Relaxed point defects in B4BeN4O (R3m)

Each is one defect in a periodic cell, named by the atoms that it adds and removes. Nearby atoms may have rearranged, and its site needn't be the most stable one. Unless it was free, the lattice is the bulk crystal's, which may come from another functional.

Mg in place of one B atom (B51Be13MgN52O13, charge -1), loosely relaxed in r2SCAN:
130
Lattice="-6.4089 -6.6603 0 2.5636 -8.8804 0 -1.2818 0.74 10.6615" pbc="T T T"
B -5.128 -8.934 0.001
B 2.519 -8.855 0.001
B -3.799 -6.638 0.001
N -5.128 -9.131 1.515
N 2.346 -8.755 1.516
N -3.628 -6.539 1.516
N -2.55 -13.339 1.588
N -3.817 -11.153 1.595
N -1.28 -11.103 1.593
N -2.584 -8.887 1.587
N -0.057 -8.882 1.595
N -1.242 -6.667 1.597
N 1.267 -6.625 1.597
N -0.025 -4.472 1.595
N -2.536 -4.394 1.594
N -1.273 -2.203 1.587
B -3.887 -14.046 2.07
B -2.552 -11.871 2.085
B -3.858 -9.677 2.068
B -1.311 -9.617 2.086
B 1.24 -9.58 2.069
Mg -5.129 -7.4 2.125
B -2.529 -7.374 2.069
B 0.004 -7.394 2.088
B -3.789 -5.167 2.069
B -1.277 -5.187 2.088
B 1.274 -5.182 2.088
B 0.007 -3.004 2.069
B -2.543 -2.938 2.086
O -3.849 -14.062 3.611
O -2.556 -11.854 3.611
O -5.128 -11.841 3.614
O -3.852 -9.631 3.609
O -1.293 -9.621 3.611
O -2.562 -7.397 3.61
O 0.003 -7.4 3.614
O -3.832 -5.182 3.61
O -1.281 -5.183 3.613
O 0.003 -2.963 3.611
O -2.556 -2.95 3.611
O -1.286 -0.729 3.611
O -5.127 -7.4 3.914
Be -2.559 -13.336 4.28
Be -3.842 -11.103 4.281
Be -1.281 -11.102 4.28
Be -5.127 -8.885 4.348
Be -2.577 -8.877 4.276
Be -0.002 -8.882 4.285
Be -3.841 -6.66 4.349
Be -1.285 -6.664 4.285
Be 1.287 -6.663 4.288
Be -2.562 -4.438 4.282
Be 0 -4.436 4.285
Be -1.27 -2.209 4.28
Be -6.412 -6.659 4.351
N -3.845 -11.104 5.936
N -1.281 -11.102 5.933
N -2.569 -8.88 5.937
N -0.002 -8.881 5.942
N -1.281 -6.661 5.94
N 1.283 -6.661 5.944
N -5.126 -4.448 5.943
N -2.561 -4.439 5.938
N -0.001 -4.441 5.94
N -1.277 -2.216 5.943
N -5.128 -8.897 5.985
N -6.423 -6.653 5.989
N -3.831 -6.655 5.986
B -5.127 -11.84 6.441
B -2.563 -11.843 6.436
B -1.286 -9.619 6.436
B 0 -7.399 6.442
B -1.28 -5.18 6.441
B -2.561 -2.958 6.437
B -3.847 -14.062 6.463
B -3.846 -9.625 6.453
B -5.128 -7.4 6.47
B -2.56 -7.399 6.456
B -3.84 -5.181 6.456
B 0.001 -2.963 6.458
B -1.283 -0.735 6.462
N -5.127 -11.836 8.049
N -2.562 -11.839 8.045
N -1.283 -9.622 8.045
N -2.567 -2.961 8.047
N -3.84 -9.624 8.056
N -5.128 -7.4 8.075
N -2.556 -7.405 8.059
N 0.002 -7.399 8.051
N -6.407 -5.176 8.071
N -3.843 -5.176 8.06
N -1.282 -5.181 8.054
N -0.006 -2.963 8.061
N -1.285 -0.74 8.071
B -3.841 -11.102 8.549
B -1.283 -11.1 8.546
B -5.126 -13.314 8.556
B -5.125 -8.886 8.558
B -2.561 -8.885 8.553
B -0.005 -8.882 8.554
B -6.409 -6.66 8.59
B -3.839 -6.664 8.558
B -1.277 -6.663 8.554
B -5.124 -4.435 8.557
B -2.564 -4.441 8.553
B -0.001 -4.439 8.554
B -1.289 -2.224 8.558
N -5.129 -13.305 10.13
N -3.84 -11.106 10.14
N -5.118 -8.897 10.13
N -2.568 -8.884 10.142
N -0.017 -8.881 10.129
N -3.829 -6.667 10.131
N -1.277 -6.661 10.144
N -5.119 -4.427 10.131
N -2.565 -4.444 10.144
N -0.001 -4.439 10.145
N -3.845 -2.215 10.139
N -1.295 -2.231 10.132
N -6.41 -6.66 10.194
B -3.84 -12.587 10.644
B -5.118 -10.374 10.647
B -2.563 -10.363 10.646
B -3.852 -8.145 10.644
B -1.295 -8.145 10.647
B -2.554 -5.927 10.648
B 0 -5.913 10.647
B -3.841 -3.689 10.646
B -1.29 -3.707 10.646
B -2.563 -1.475 10.642

Mg in place of one B atom (B51Be13MgN52O13, charge +1, atomic moments summing to 1.6 μB), loosely relaxed in r2SCAN:
130
Lattice="-6.4089 -6.6603 0 2.5636 -8.8804 0 -1.2818 0.74 10.6615" pbc="T T T"
B -3.845 -11.111 0.003
B -5.13 -8.882 0.003
B -2.561 -8.884 0
B 2.556 -8.879 0.005
B -3.847 -6.66 0.002
B -1.276 -6.656 0.002
N -2.563 -13.32 1.589
N -3.845 -11.109 1.602
N -1.282 -11.102 1.596
N -5.13 -8.882 1.608
N -2.561 -8.885 1.596
N -0.004 -8.881 1.594
N -6.414 -6.659 1.609
N -3.846 -6.661 1.607
N -1.277 -6.659 1.602
N 1.28 -6.659 1.595
N -2.563 -4.441 1.592
N -0.002 -4.442 1.594
N -1.286 -2.222 1.589
B -3.846 -14.051 2.084
B -2.562 -11.842 2.092
B -3.839 -9.627 2.087
B -1.282 -9.623 2.092
B 1.272 -9.623 2.085
B -5.129 -7.4 2.1
B -2.556 -7.405 2.088
B 0.002 -7.4 2.092
B -3.845 -5.173 2.085
B -1.283 -5.18 2.092
B 1.28 -5.18 2.092
B -2.565 -2.961 2.088
B -0.009 -2.964 2.085
O -3.846 -14.036 3.595
O -5.132 -11.835 3.615
O -2.559 -11.841 3.613
O -3.83 -9.633 3.599
O -1.282 -9.624 3.614
O -5.129 -7.4 3.645
O -2.546 -7.412 3.597
O 0.005 -7.401 3.615
O -3.844 -5.161 3.595
O -1.287 -5.182 3.615
O -2.565 -2.958 3.611
O -0.019 -2.969 3.597
O -1.3 -0.748 3.595
Be -5.127 -8.937 4.215
Be -6.461 -6.627 4.22
Be -3.792 -6.63 4.223
Be -2.56 -13.317 4.275
Be -3.841 -11.113 4.28
Be -1.281 -11.101 4.286
Be -2.559 -8.886 4.275
Be -0.01 -8.878 4.283
Be -1.275 -6.659 4.28
Be 1.275 -6.652 4.281
Be -2.559 -4.431 4.284
Be -0.007 -4.446 4.279
Be -1.289 -2.218 4.276
N -5.124 -9.191 5.826
N -6.665 -6.509 5.821
N -3.593 -6.522 5.821
N -3.829 -11.147 5.944
N -1.279 -11.1 5.947
N -2.57 -8.882 5.939
N -0.048 -8.868 5.945
N -1.248 -6.643 5.943
N 1.247 -6.628 5.944
N -0.009 -4.467 5.943
N -5.123 -4.448 5.937
N -2.535 -4.394 5.946
N -1.272 -2.202 5.939
Mg -5.131 -7.401 6.404
B -3.802 -5.155 6.448
B -3.873 -14.035 6.456
B -2.543 -11.857 6.461
B -5.13 -11.844 6.466
B -3.825 -9.668 6.463
B -1.302 -9.63 6.462
B -2.533 -7.396 6.458
B -0.003 -7.402 6.468
B -1.289 -5.175 6.466
B -0.024 -2.994 6.463
B -2.555 -2.937 6.459
B -1.33 -0.723 6.456
N -5.127 -11.84 8.062
N -2.561 -11.846 8.058
N -3.85 -9.622 8.06
N -1.288 -9.621 8.061
N -2.568 -7.398 8.057
N -0.002 -7.4 8.062
N -6.411 -5.185 8.057
N -3.842 -5.186 8.055
N -1.283 -5.179 8.06
N -2.561 -2.954 8.061
N 0.003 -2.958 8.06
N -1.282 -0.734 8.059
N -5.13 -7.404 8.242
B -5.13 -13.323 8.568
B -3.846 -11.104 8.566
B -1.282 -11.101 8.563
B -5.129 -8.874 8.607
B -2.565 -8.881 8.563
B -0.004 -8.878 8.567
B -6.405 -6.664 8.604
B -3.85 -6.663 8.602
B -1.284 -6.658 8.566
B -5.125 -4.443 8.559
B -2.562 -4.439 8.563
B 0.002 -4.44 8.567
B -1.283 -2.216 8.563
N -3.844 -11.104 10.15
N -2.565 -8.881 10.148
N -1.282 -6.659 10.15
N -5.127 -4.444 10.148
N -2.563 -4.438 10.148
N -0.001 -4.442 10.15
N -3.847 -2.221 10.146
N -5.129 -13.321 10.152
N -5.128 -8.902 10.185
N -0.004 -8.88 10.152
N -6.427 -6.651 10.184
N -3.83 -6.651 10.183
N -1.281 -2.219 10.15
B -3.845 -12.582 10.649
B -3.844 -3.701 10.648
B -2.567 -1.482 10.649
B -2.563 -10.363 10.65
B -1.285 -8.14 10.65
B -0.002 -5.92 10.651
B -1.283 -3.702 10.65

Mg in place of one B atom (B51Be13MgN52O13, atomic moments summing to 0.8 μB), loosely relaxed in r2SCAN:
130
Lattice="-6.4089 -6.6603 0 2.5636 -8.8804 0 -1.2818 0.74 10.6615" pbc="T T T"
B -3.845 -11.107 0.002
B -5.129 -8.882 0.002
B -2.562 -8.884 0
B 2.558 -8.878 0.003
B -3.846 -6.66 0.002
B -1.276 -6.657 0.003
N -2.56 -13.319 1.591
N -3.845 -11.109 1.603
N -1.282 -11.101 1.597
N -5.129 -8.881 1.606
N -2.559 -8.884 1.598
N -0.003 -8.88 1.595
N -6.413 -6.657 1.607
N -3.844 -6.66 1.606
N -1.274 -6.658 1.604
N 1.281 -6.658 1.598
N -2.561 -4.44 1.595
N -0.001 -4.44 1.598
N -1.285 -2.22 1.588
B -3.844 -14.051 2.09
B -2.562 -11.842 2.096
B -3.839 -9.626 2.091
B -1.281 -9.621 2.096
B 1.275 -9.621 2.088
B -5.128 -7.399 2.104
B -2.555 -7.404 2.091
B 0.004 -7.399 2.098
B -3.843 -5.174 2.088
B -1.28 -5.179 2.096
B 1.281 -5.178 2.099
B -2.563 -2.958 2.091
B -0.007 -2.96 2.089
O -3.843 -14.035 3.594
O -5.131 -11.834 3.618
O -2.558 -11.841 3.614
O -3.827 -9.631 3.594
O -1.279 -9.622 3.614
O -5.125 -7.397 3.631
O -2.543 -7.41 3.597
O 0.009 -7.401 3.618
O -3.841 -5.16 3.595
O -1.283 -5.179 3.616
O -2.563 -2.956 3.61
O -0.019 -2.966 3.593
O -1.299 -0.747 3.592
Be -5.124 -8.936 4.24
Be -6.457 -6.628 4.242
Be -3.799 -6.635 4.231
Be -2.56 -13.319 4.282
Be -3.842 -11.107 4.296
Be -1.28 -11.1 4.292
Be -2.561 -8.886 4.281
Be -0.003 -8.879 4.297
Be -1.273 -6.657 4.288
Be 1.281 -6.654 4.297
Be -2.557 -4.43 4.29
Be -0.002 -4.436 4.296
Be -1.283 -2.214 4.283
N -5.116 -9.151 5.814
N -6.641 -6.52 5.816
N -3.588 -6.521 5.821
N -3.811 -11.16 5.95
N -1.28 -11.103 5.946
N -2.576 -8.884 5.936
N -1.249 -6.647 5.945
N -5.116 -4.458 5.937
N -2.533 -4.394 5.946
N -1.274 -2.201 5.937
N -0.06 -8.875 5.95
N 1.248 -6.613 5.951
N -0.025 -4.459 5.951
B -3.891 -14.045 6.431
B -3.856 -9.687 6.429
Mg -5.135 -7.403 6.408
B -3.807 -5.156 6.443
B -0.007 -2.993 6.434
B -1.324 -0.707 6.429
B -2.551 -11.867 6.451
B -5.138 -11.838 6.458
B -1.309 -9.627 6.454
B -2.537 -7.401 6.451
B -0.001 -7.403 6.461
B -1.287 -5.181 6.461
B -2.554 -2.933 6.453
N -5.13 -11.839 8.064
N -2.561 -11.849 8.061
N -3.852 -9.625 8.054
N -1.29 -9.622 8.06
N -2.568 -7.401 8.058
N -0.004 -7.4 8.062
N -6.412 -5.182 8.055
N -3.841 -5.184 8.057
N -1.283 -5.18 8.062
N -2.561 -2.954 8.06
N 0.001 -2.954 8.056
N -1.283 -0.732 8.054
N -5.128 -7.397 8.254
B -5.128 -13.322 8.561
B -3.847 -11.102 8.558
B -1.284 -11.103 8.557
B -5.128 -8.872 8.595
B -2.57 -8.885 8.554
B -0.002 -8.88 8.559
B -6.404 -6.662 8.598
B -3.854 -6.664 8.601
B -1.285 -6.659 8.563
B -5.128 -4.444 8.554
B -2.562 -4.439 8.56
B 0.002 -4.435 8.561
B -1.279 -2.213 8.553
N -2.566 -8.882 10.149
N -3.847 -2.221 10.147
N -5.13 -13.318 10.153
N -3.845 -11.103 10.151
N -5.128 -8.9 10.183
N -0.004 -8.879 10.152
N -3.828 -6.651 10.185
N -1.281 -6.659 10.152
N -6.427 -6.65 10.187
N -5.126 -4.442 10.151
N -2.561 -4.437 10.151
N -0.001 -4.44 10.152
N -1.282 -2.218 10.15
B -3.845 -12.581 10.649
B -2.564 -10.363 10.649
B -1.285 -8.141 10.65
B -3.843 -3.701 10.649
B -2.566 -1.481 10.647
B -0.002 -5.919 10.652
B -1.281 -3.699 10.651
